Relaxed surfaces of Sb4PaSc3Ir4 (P-43m)

Miller indices refer to the conventional cell with roughly a = 6.4 Å. A slab's termination, or an adsorbate's site, needn't be the most stable one. Unless it was free, the lattice is the bulk crystal's, which may come from another functional.

A (110) slab (12 Ir, 3 Pa, 12 Sb and 9 Sc atoms), relaxed in r2SCAN with the first 12 atoms held:
36
Lattice="6.3966 0 0 0 9.0461 0 0 0 26.8308" pbc="T T F"
Sb 0 0 12.273
Pa 3.198 0 12.273
Ir 4.781 2.238 12.273
Sb 0 4.523 12.273
Sc 3.198 4.523 12.273
Ir 4.781 6.808 12.273
Ir 1.616 0 14.511
Sc 0 2.262 14.535
Sb 3.198 2.262 14.535
Sc 0 6.785 14.535
Sb 3.198 6.785 14.535
Ir 1.616 4.523 14.558
Sb 0.088 4.523 7.648
Pa 3.274 4.523 7.649
Sb 6.295 0 7.773
Sc 3.209 0 7.897
Ir 4.775 2.357 7.942
Ir 4.775 6.689 7.942
Ir 1.724 4.523 9.855
Ir 1.628 0 9.996
Sc 0.003 2.297 10.01
Sb 3.185 2.297 10.044
Sc 0.003 6.749 10.01
Sb 3.185 6.75 10.044
Sb 6.373 0 16.732
Sb 6.355 4.523 16.731
Sc 3.176 0 16.79
Ir 4.804 2.287 16.806
Ir 4.804 6.759 16.806
Pa 3.164 4.523 16.908
Ir 1.613 0 18.801
Sc 0.018 2.215 18.908
Ir 1.662 4.523 18.854
Sc 0.018 6.831 18.908
Sb 3.147 2.154 19.198
Sb 3.147 6.892 19.198

A (100) slab (8 Ir, 2 Pa, 8 Sb and 6 Sc atoms), relaxed in r2SCAN with the first 12 atoms held:
24
Lattice="6.3966 0 0 0 6.3966 0 0 0 26.6776" pbc="T T F"
Ir 4.781 1.616 10.916
Ir 1.616 4.781 10.916
Sb 0 0 12.531
Sc 3.198 0 12.531
Sc 0 3.198 12.531
Sb 3.198 3.198 12.531
Ir 1.616 1.616 14.147
Ir 4.781 4.781 14.147
Sc 0 0 15.729
Sb 3.198 0 15.729
Sb 0 3.198 15.729
Pa 3.198 3.198 15.729
Ir 1.614 1.614 8.086
Ir 4.782 4.782 8.086
Pa 3.198 3.198 9.125
Sb 3.198 0 9.436
Sb 0 3.198 9.436
Sc 0 0 9.452
Ir 4.76 1.637 17.346
Ir 1.637 4.76 17.346
Sc 3.198 0 18.832
Sc 0 3.198 18.832
Sb 0 0 18.863
Sb 3.198 3.198 19.056

A (111) slab (12 Ir, 3 Pa, 12 Sb and 9 Sc atoms), relaxed in r2SCAN with the first 12 atoms held:
36
Lattice="9.0461 0 0 4.5231 7.8342 0 0 0 24.7327" pbc="T T F"
Pa 0 0 11.443
Sc 4.523 0 11.443
Sc 2.262 3.917 11.443
Sc 6.785 3.917 11.443
Ir 2.238 1.292 12.357
Ir 6.808 1.292 12.357
Ir 4.523 5.25 12.357
Ir 9.046 5.223 12.395
Sb 4.523 2.611 13.29
Sb 9.046 2.611 13.29
Sb 6.785 6.528 13.29
Sb 11.308 6.528 13.29
Pa 4.523 2.611 7.644
Sc 9.046 2.599 7.962
Sc 6.774 6.534 7.962
Sc 11.318 6.534 7.962
Ir 4.523 0.12 8.676
Ir 2.365 3.857 8.676
Ir 6.681 3.857 8.676
Ir 0 0 8.839
Sb 2.307 1.332 9.61
Sb 6.739 1.332 9.61
Sb 4.523 5.171 9.61
Sb 9.046 5.223 9.551
Sc 2.265 1.308 15.102
Sc 6.781 1.308 15.102
Sc 4.523 5.219 15.102
Pa 9.046 5.223 15.184
Ir 4.523 2.611 16.024
Ir 9.046 2.649 16.027
Ir 6.817 6.51 16.027
Ir 11.275 6.51 16.027
Sb 0 0 16.707
Sb 4.523 0.108 16.825
Sb 2.355 3.863 16.825
Sb 6.691 3.863 16.825

A (210) slab (16 Ir, 4 Pa, 16 Sb and 12 Sc atoms), relaxed in r2SCAN with the first 14 atoms held:
48
Lattice="6.3966 0 0 0 14.3032 0 0 0 26.9133" pbc="T T F"
Ir 4.781 5.028 12.026
Ir 1.616 12.165 11.997
Sc 0 0 12.734
Sb 3.198 0 12.734
Sb 0 7.152 12.734
Pa 3.198 7.152 12.734
Ir 4.781 9.275 13.442
Ir 1.616 2.138 13.471
Sc 0 4.291 14.164
Sb 3.198 4.291 14.164
Sb 0 11.443 14.164
Sc 3.198 11.443 14.164
Ir 1.616 6.444 14.858
Ir 4.781 13.61 14.887
Ir 1.592 13.865 8.087
Sb 3.192 1.681 8.398
Sb 0.011 8.607 8.509
Sc 6.37 1.546 8.67
Sc 3.376 8.491 8.721
Ir 1.593 3.545 9.431
Ir 4.852 10.724 9.42
Pa 3.173 12.847 9.631
Sb 3.186 5.667 9.75
Sc 6.373 5.781 9.899
Sb 6.351 12.894 9.984
Ir 4.737 0.664 10.566
Ir 1.68 7.862 10.615
Sc 3.156 2.862 11.332
Sb 6.353 2.876 11.387
Sc 0.029 10.005 11.366
Sb 3.201 10.085 11.394
Sb 6.334 1.426 15.527
Sb 3.156 8.596 15.573
Sc 6.384 8.606 15.582
Pa 3.152 1.452 15.699
Ir 4.809 3.589 16.273
Ir 1.663 10.695 16.391
Sc 3.147 5.676 17.01
Sb 6.35 5.779 17.007
Sc 6.388 12.831 16.963
Sb 3.133 12.853 17.021
Ir 1.641 0.865 17.557
Ir 4.768 7.983 17.573
Sc 0.109 3.085 18.212
Sb 0.115 9.879 18.521
Pa 3.262 9.908 18.518
Sb 3.217 3.044 18.576
Ir 4.702 11.8 18.881

A (221) slab (20 Ir, 5 Pa, 20 Sb and 15 Sc atoms), relaxed in r2SCAN with the first 20 atoms held:
60
Lattice="9.0461 0 0 4.5231 13.5692 0 0 0 26.161" pbc="T T F"
Ir 4.523 6.808 11.465
Ir 9.046 6.792 11.509
Sc 4.523 1.508 12.014
Pa 9.046 1.508 12.014
Sb 6.785 8.292 12.014
Sb 11.308 8.292 12.014
Ir 2.238 3 12.542
Ir 6.808 3 12.542
Sb 4.523 4.523 13.08
Sb 9.046 4.523 13.08
Sc 6.785 11.308 13.08
Sc 11.308 11.308 13.08
Ir 4.523 12.838 13.597
Ir 9.046 12.823 13.641
Sb 2.262 0.754 14.147
Sb 6.785 0.754 14.147
Sc 4.523 7.538 14.147
Pa 9.046 7.538 14.147
Ir 6.808 9.031 14.674
Ir 11.285 9.031 14.674
Pa 4.523 3.057 7.717
Sc 9.046 3.14 8.127
Ir 2.466 4.378 8.436
Ir 6.58 4.378 8.436
Sb 9.046 6.061 8.733
Sb 4.523 6.162 8.718
Sc 6.769 12.849 9.017
Sc 11.323 12.849 9.017
Ir 4.523 0.815 9.367
Ir 9.046 0.766 9.522
Pa 4.523 9.033 9.792
Sb 2.318 2.224 9.915
Sb 6.728 2.224 9.915
Sc 9.046 8.928 9.927
Ir 6.718 10.502 10.489
Ir 11.374 10.502 10.489
Sc 2.277 5.273 10.942
Sc 6.77 5.273 10.942
Sb 9.046 11.989 10.858
Sb 4.523 12 10.983
Sb 4.523 10.524 15.12
Sb 9.046 10.532 15.127
Sc 2.267 3.795 15.187
Sc 6.78 3.795 15.187
Ir 4.523 5.261 15.728
Ir 9.046 5.321 15.732
Sc 4.523 13.518 16.236
Sb 2.347 6.722 16.287
Sb 6.699 6.722 16.287
Pa 9.046 13.523 16.35
Ir 2.3 1.496 16.759
Ir 6.746 1.496 16.759
Sb 9.046 2.926 17.055
Sb 4.523 3.047 17.124
Sc 6.737 9.783 17.194
Sc 11.355 9.783 17.194
Ir 4.523 11.37 17.632
Ir 9.046 11.401 17.657
Sb 6.693 12.639 18.321
Sb 11.399 12.639 18.321

A (310) slab (24 Ir, 6 Pa, 24 Sb and 18 Sc atoms), relaxed in r2SCAN with the first 30 atoms held:
72
Lattice="6.3966 0 0 0 20.2277 0 0 0 29.6491" pbc="T T F"
Sb 0 2.023 12.807
Sc 3.198 2.023 12.807
Ir 1.616 7.069 12.828
Sb 0 12.137 12.807
Pa 3.198 12.137 12.807
Ir 1.616 17.204 12.786
Ir 4.781 4.066 13.829
Sc 0 9.102 13.818
Sb 3.198 9.102 13.818
Ir 4.781 14.139 13.808
Sc 0 19.216 13.818
Sb 3.198 19.216 13.818
Sb 0 6.068 14.83
Pa 3.198 6.068 14.83
Ir 1.616 11.136 14.809
Sb 0 16.182 14.83
Sc 3.198 16.182 14.83
Ir 1.616 1.001 14.85
Sc 0 3.034 15.841
Sb 3.198 3.034 15.841
Ir 4.781 8.07 15.831
Sc 0 13.148 15.841
Sb 3.198 13.148 15.841
Ir 4.781 18.226 15.851
Ir 1.616 5.067 16.832
Sb 0 0 16.852
Pa 3.198 0 16.852
Sb 0 10.114 16.852
Sc 3.198 10.114 16.852
Ir 1.616 15.16 16.873
Sb 3.229 17 7.661
Sc 0.185 16.862 8.024
Sb 6.36 14.054 8.86
Sc 3.158 14.198 8.877
Ir 1.634 19.093 8.969
Sb 3.167 1.166 9.686
Sb 3.197 11.08 9.65
Ir 4.801 16.153 9.829
Sc 0.046 0.963 9.916
Sc 0.043 11.085 9.889
Pa 3.167 18.267 10.681
Sb 6.36 8.103 10.835
Ir 1.645 13.089 10.815
Sc 3.09 8.208 10.851
Sb 6.347 18.159 10.865
Ir 1.657 2.929 10.988
Sb 3.146 5.061 11.664
Sc 6.375 5.087 11.827
Ir 4.749 10.137 11.776
Sc 0.022 15.146 11.826
Sb 3.205 15.203 11.845
Ir 4.826 20.21 11.774
Ir 4.874 2.1 17.671
Sb 3.181 7.107 17.831
Sc 6.388 7.091 17.85
Sb 3.227 17.128 17.78
Sc 0.034 17.165 17.767
Ir 4.756 12.131 17.9
Ir 1.701 19.13 18.523
Sc 3.219 4.086 18.744
Sb 6.395 14.084 18.759
Sb 6.345 4.026 18.905
Ir 1.68 9.001 18.961
Pa 3.192 14.175 19.092
Ir 4.793 16.003 19.558
Ir 4.777 6.128 19.708
Sc 6.369 10.967 19.799
Sb 3.195 11.021 19.857
Ir 1.584 12.992 20.549
Pa 3.273 7.908 20.946
Sb 0.137 7.858 20.968
Ir 4.727 9.722 21.578
